Relaxed structures: Ir(111) on ZrO2-ended BaZrO3(001) (cubic perovskite structure)

The metal film is strained to fit the substrate, and the learned potential PET-MAD placed it. DFT then relaxed the substrate's upper half and the film's two nearest planes, with the rest of the film rigid.

The substrate's slab alone (12 Ba, 36 O and 12 Zr atoms), relaxed in r2SCAN+rVV10:
60
Lattice="4.1933 8.3866 0 -8.3866 8.3866 0 0 0 26.5423" pbc="T T F"
O -2.095 2.1 5.5
O -6.288 6.293 5.5
O -2.095 6.293 5.5
O 2.098 6.293 5.5
O -6.288 10.487 5.5
O -2.095 10.487 5.5
Ba -0.001 4.19 5.616
Ba -4.195 8.383 5.616
Ba -0.001 8.383 5.616
Ba 4.192 8.383 5.616
Ba -4.195 12.576 5.616
Ba -0.001 12.576 5.616
Zr -2.097 2.097 7.541
O 0 2.097 7.541
O -2.097 4.193 7.541
O 2.097 4.193 7.541
Zr -6.29 6.29 7.541
O -4.193 6.29 7.541
Zr -2.097 6.29 7.541
O 0 6.29 7.541
Zr 2.097 6.29 7.541
O -6.29 8.387 7.541
O -2.097 8.387 7.541
O 2.097 8.387 7.541
Zr -6.29 10.483 7.541
O -4.193 10.483 7.541
Zr -2.097 10.483 7.541
O 0 10.483 7.541
O -2.097 12.58 7.541
O -4.193 14.676 7.541
O -2.098 6.289 9.697
O 2.096 6.289 9.697
O -6.291 10.482 9.697
O -2.097 10.482 9.697
O 2.096 10.482 9.697
O -2.098 14.676 9.697
Ba 0 -0.001 9.779
Ba -4.194 4.193 9.779
Ba 0 4.193 9.779
Ba -4.194 8.386 9.779
Ba 0 8.386 9.779
Ba -4.194 12.579 9.779
O -0.001 2.095 11.702
O -2.098 4.192 11.702
O 2.095 4.192 11.702
O -4.195 6.288 11.702
Zr -2.098 6.288 11.671
O -0.001 6.288 11.703
Zr 2.096 6.288 11.671
O -6.292 8.385 11.702
O -2.098 8.385 11.702
O 2.095 8.385 11.702
Zr -6.291 10.482 11.671
O -4.194 10.482 11.702
Zr -2.098 10.482 11.671
O -0.001 10.482 11.702
Zr 2.096 10.482 11.671
O -2.098 12.578 11.702
O -4.194 14.675 11.702
Zr -2.098 14.675 11.671

The strained film alone (68 Ir atoms), relaxed in r2SCAN+rVV10:
68
Lattice="4.1933 8.3866 0 -8.3866 8.3866 0 0 0 26.5423" pbc="T T F"
Ir 0.065 0.986 13.966
Ir -0.922 3.452 13.966
Ir -3.635 3.946 13.966
Ir 0.805 5.426 13.966
Ir -1.908 5.919 13.966
Ir -4.622 6.412 13.966
Ir 2.532 7.399 13.966
Ir -0.182 7.892 13.966
Ir -2.895 8.386 13.966
Ir -5.608 8.879 13.966
Ir 1.545 9.866 13.966
Ir -1.168 10.359 13.966
Ir -3.882 10.852 13.966
Ir -6.595 11.345 13.966
Ir -2.155 12.825 13.966
Ir -4.868 13.319 13.966
Ir -3.142 15.292 13.966
Ir -1.168 1.942 16.16
Ir 0.559 3.916 16.16
Ir -2.155 4.409 16.16
Ir -4.868 4.902 16.16
Ir 2.285 5.889 16.16
Ir -0.428 6.382 16.16
Ir -3.141 6.876 16.16
Ir -5.854 7.369 16.16
Ir 1.299 8.356 16.16
Ir -1.415 8.849 16.16
Ir -4.128 9.342 16.16
Ir -6.841 9.836 16.16
Ir 0.312 10.822 16.16
Ir -2.401 11.316 16.16
Ir -5.114 11.809 16.16
Ir -3.388 13.782 16.16
Ir -4.374 16.249 16.16
Ir 0.312 2.407 18.348
Ir -2.401 2.9 18.348
Ir 2.038 4.38 18.348
Ir -0.675 4.873 18.348
Ir -3.388 5.367 18.348
Ir 1.052 6.847 18.348
Ir -1.661 7.34 18.348
Ir -4.375 7.833 18.348
Ir -7.088 8.327 18.348
Ir 2.778 8.82 18.348
Ir 0.065 9.313 18.348
Ir -2.648 9.807 18.348
Ir -5.361 10.3 18.348
Ir -0.921 11.78 18.348
Ir -3.635 12.273 18.348
Ir -1.908 14.247 18.348
Ir -4.621 14.74 18.348
Ir 0.065 0.927 20.562
Ir -0.921 3.394 20.562
Ir -3.635 3.887 20.562
Ir 0.805 5.367 20.562
Ir -1.908 5.86 20.562
Ir -4.621 6.354 20.562
Ir 2.532 7.34 20.562
Ir -0.182 7.834 20.562
Ir -2.895 8.327 20.562
Ir -5.608 8.82 20.562
Ir 1.545 9.807 20.562
Ir -1.168 10.3 20.562
Ir -3.881 10.794 20.562
Ir -6.595 11.287 20.562
Ir -2.155 12.767 20.562
Ir -4.868 13.26 20.562
Ir -3.141 15.233 20.562
